Relaxed structures: Fm-3m Pd(111) on F-43m CuI(110)

15 cells of Pd(111) on 4 of CuI(110), with [10-1] along [1-10]; the film is strained by +2.4% and +0.3% in the plane and −1.1% along its normal. The learned potential PET-MAD placed the film on the substrate, for up to three pairs of terminations. DFT then relaxed up to 6 Å on each side of the interface, with the rest of the substrate held and the rest of the film rigid, and the same atoms of each slab alone.

The interface (Cu36I36Pd90), relaxed in r2SCAN+rVV10:
162
Lattice="-8.4643 0 0 -4.2321 -11.9703 0 0 0 44.8" pbc="T T F"
I -10.597 -10.539 7.289
I -6.365 -10.539 7.289
I -6.365 -4.554 7.289
I -2.132 -4.554 7.289
Cu -8.482 -11.303 8.481
Cu -4.25 -11.303 8.481
Cu -8.482 -5.318 8.481
Cu -4.25 -5.318 8.481
Cu -10.559 -9.253 9.472
Cu -6.327 -9.253 9.472
Cu -6.327 -3.268 9.472
Cu -2.095 -3.268 9.472
I -8.451 -7.624 9.604
I -4.219 -7.624 9.604
I -8.451 -1.639 9.604
I -4.219 -1.639 9.604
Cu -8.458 -6.029 11.605
Cu -4.226 -6.029 11.605
Cu -8.458 -0.044 11.605
Cu -4.226 -0.044 11.605
I -10.576 -10.522 11.727
I -6.344 -10.522 11.727
I -6.344 -4.537 11.727
I -2.112 -4.537 11.727
Cu -10.58 -8.978 13.801
Cu -6.348 -8.978 13.801
I -8.464 -7.481 13.801
I -4.232 -7.481 13.801
Cu -6.348 -2.993 13.801
Cu -2.116 -2.993 13.801
I -8.464 -1.496 13.801
I -4.232 -1.496 13.801
I -10.58 -10.474 15.917
I -6.348 -10.474 15.917
Cu -8.464 -5.985 15.917
Cu -4.232 -5.985 15.917
I -6.348 -4.489 15.917
I -2.116 -4.489 15.917
Cu -4.232 0 15.917
Cu 0 0 15.917
Cu -10.58 -8.978 18.033
Cu -6.348 -8.978 18.033
I -8.464 -7.481 18.033
I -4.232 -7.481 18.033
Cu -6.348 -2.993 18.033
Cu -2.116 -2.993 18.033
I -8.464 -1.496 18.033
I -4.232 -1.496 18.033
I -2.118 -4.572 20.045
Cu -12.65 -11.924 20.125
Cu -8.525 -11.921 20.119
I -6.355 -10.478 20.147
I -10.588 -10.431 20.151
Cu -8.418 -5.997 20.155
Cu -4.285 -5.992 20.151
I -6.353 -4.455 20.183
Cu -2.112 -2.931 21.939
Cu -6.365 -8.639 21.973
I -8.638 -7.533 22.198
I -4.087 -7.541 22.19
I -8.495 -1.508 22.237
I -4.203 -1.516 22.217
Cu -6.348 -2.985 22.371
I -10.556 -11.012 23.925
I -6.364 -10.043 24.215
I -6.372 -4.784 24.219
I -2.152 -4.185 24.244
Cu -10.629 -8.583 24.444
Cu -9.247 -6.567 24.481
Cu -3.541 -6.568 24.482
Cu -3.567 -0.359 24.459
Cu -0.776 -0.409 24.467
Pd -6.396 -8.2 26.386
Pd -9.178 -3.363 26.443
Pd -6.397 -3.37 26.436
Pd -3.608 -3.367 26.439
Pd -5.009 -1.018 26.448
Pd -10.632 -10.596 26.471
Pd -7.83 -10.613 26.466
Pd -4.964 -10.624 26.458
Pd -9.174 -8.215 26.487
Pd -3.615 -8.218 26.486
Pd -7.804 -5.81 26.461
Pd -4.986 -5.813 26.455
Pd -2.159 -5.847 26.521
Pd -7.784 -1.019 26.454
Pd -2.169 -1.047 26.49
Pd -9.215 -9.847 28.705
Pd -6.393 -9.832 28.695
Pd -3.572 -9.848 28.699
Pd -10.627 -7.45 28.699
Pd -7.788 -7.438 28.686
Pd -4.994 -7.437 28.686
Pd -9.207 -5.051 28.709
Pd -3.581 -5.05 28.708
Pd -6.391 -5.04 28.706
Pd -7.809 -2.659 28.669
Pd -4.976 -2.658 28.67
Pd -2.163 -2.671 28.709
Pd -6.391 -0.269 28.707
Pd -3.579 -0.265 28.704
Pd -0.743 -0.264 28.702
Pd -12.036 -11.467 30.909
Pd -9.215 -11.467 30.911
Pd -6.392 -11.466 30.902
Pd -10.626 -9.073 30.904
Pd -7.802 -9.069 30.908
Pd -4.984 -9.069 30.906
Pd -9.211 -6.681 30.908
Pd -6.393 -6.673 30.908
Pd -3.572 -6.681 30.908
Pd -7.804 -4.275 30.906
Pd -4.982 -4.277 30.907
Pd -2.159 -4.288 30.91
Pd -6.395 -1.897 30.897
Pd -3.575 -1.893 30.908
Pd -0.748 -1.891 30.908
Pd -10.626 -10.676 33.112
Pd -7.805 -10.676 33.112
Pd -4.983 -10.676 33.112
Pd -9.215 -8.282 33.112
Pd -6.394 -8.282 33.112
Pd -3.572 -8.282 33.112
Pd -7.805 -5.888 33.112
Pd -4.983 -5.888 33.112
Pd -2.162 -5.888 33.112
Pd -9.215 -3.494 33.112
Pd -6.394 -3.494 33.112
Pd -3.572 -3.494 33.112
Pd -7.805 -1.1 33.112
Pd -4.983 -1.1 33.112
Pd -2.162 -1.1 33.112
Pd -9.214 -9.89 35.309
Pd -6.393 -9.89 35.309
Pd -3.572 -9.89 35.309
Pd -10.625 -7.496 35.309
Pd -7.804 -7.496 35.309
Pd -4.982 -7.496 35.309
Pd -9.214 -5.102 35.309
Pd -6.393 -5.102 35.309
Pd -3.572 -5.102 35.309
Pd -7.804 -2.708 35.309
Pd -4.982 -2.708 35.309
Pd -2.161 -2.708 35.309
Pd -6.393 -0.314 35.309
Pd -3.572 -0.314 35.309
Pd -0.75 -0.314 35.309
Pd -12.034 -11.492 37.534
Pd -9.213 -11.492 37.534
Pd -6.391 -11.492 37.534
Pd -10.624 -9.098 37.534
Pd -7.802 -9.098 37.534
Pd -4.981 -9.098 37.534
Pd -9.213 -6.704 37.534
Pd -6.391 -6.704 37.534
Pd -3.57 -6.704 37.534
Pd -7.802 -4.31 37.534
Pd -4.981 -4.31 37.534
Pd -2.159 -4.31 37.534
Pd -6.392 -1.916 37.534
Pd -3.57 -1.916 37.534
Pd -0.749 -1.916 37.534

The strained slab of Fm-3m Pd(111) alone (Pd90), relaxed in r2SCAN+rVV10:
90
Lattice="-8.4643 0 0 -4.2321 -11.9703 0 0 0 25.6" pbc="T T F"
Pd -10.622 -10.599 7.284
Pd -7.802 -10.598 7.286
Pd -4.982 -10.597 7.285
Pd -9.211 -8.203 7.284
Pd -6.391 -8.203 7.283
Pd -3.569 -8.205 7.283
Pd -7.801 -5.81 7.283
Pd -4.979 -5.811 7.283
Pd -2.158 -5.81 7.283
Pd -9.213 -3.416 7.282
Pd -6.392 -3.416 7.283
Pd -3.571 -3.419 7.281
Pd -7.804 -1.02 7.284
Pd -4.98 -1.025 7.287
Pd -2.161 -1.023 7.284
Pd -9.217 -9.834 9.509
Pd -6.396 -9.832 9.509
Pd -3.574 -9.833 9.508
Pd -10.628 -7.439 9.508
Pd -7.805 -7.44 9.508
Pd -4.984 -7.439 9.508
Pd -9.217 -5.046 9.507
Pd -6.395 -5.046 9.508
Pd -3.575 -5.046 9.508
Pd -7.807 -2.652 9.507
Pd -4.985 -2.651 9.506
Pd -2.165 -2.653 9.506
Pd -6.397 -0.258 9.509
Pd -3.573 -0.257 9.509
Pd -0.753 -0.258 9.508
Pd -12.04 -11.463 11.702
Pd -9.218 -11.463 11.703
Pd -6.397 -11.462 11.702
Pd -10.63 -9.068 11.702
Pd -7.809 -9.067 11.703
Pd -4.986 -9.067 11.702
Pd -9.219 -6.674 11.702
Pd -6.397 -6.674 11.702
Pd -3.575 -6.673 11.702
Pd -7.807 -4.28 11.701
Pd -4.987 -4.279 11.702
Pd -2.164 -4.28 11.701
Pd -6.397 -1.886 11.701
Pd -3.575 -1.887 11.701
Pd -0.754 -1.886 11.701
Pd -10.629 -10.692 13.898
Pd -7.807 -10.692 13.898
Pd -4.986 -10.692 13.898
Pd -9.218 -8.298 13.898
Pd -6.396 -8.298 13.898
Pd -3.575 -8.298 13.898
Pd -7.807 -5.904 13.898
Pd -4.986 -5.904 13.898
Pd -2.164 -5.904 13.898
Pd -9.218 -3.51 13.898
Pd -6.396 -3.51 13.898
Pd -3.575 -3.51 13.898
Pd -7.807 -1.116 13.898
Pd -4.986 -1.116 13.898
Pd -2.164 -1.116 13.898
Pd -9.217 -9.906 16.095
Pd -6.396 -9.906 16.095
Pd -3.574 -9.906 16.095
Pd -10.628 -7.512 16.095
Pd -7.806 -7.512 16.095
Pd -4.985 -7.512 16.095
Pd -9.217 -5.118 16.095
Pd -6.396 -5.118 16.095
Pd -3.574 -5.118 16.095
Pd -7.806 -2.724 16.095
Pd -4.985 -2.724 16.095
Pd -2.163 -2.724 16.095
Pd -6.396 -0.33 16.095
Pd -3.574 -0.33 16.095
Pd -0.753 -0.33 16.095
Pd -12.037 -11.508 18.32
Pd -9.215 -11.508 18.32
Pd -6.394 -11.508 18.32
Pd -10.626 -9.114 18.32
Pd -7.805 -9.114 18.32
Pd -4.983 -9.114 18.32
Pd -9.215 -6.72 18.32
Pd -6.394 -6.72 18.32
Pd -3.573 -6.72 18.32
Pd -7.805 -4.326 18.32
Pd -4.983 -4.326 18.32
Pd -2.162 -4.326 18.32
Pd -6.394 -1.932 18.32
Pd -3.573 -1.932 18.32
Pd -0.751 -1.932 18.32
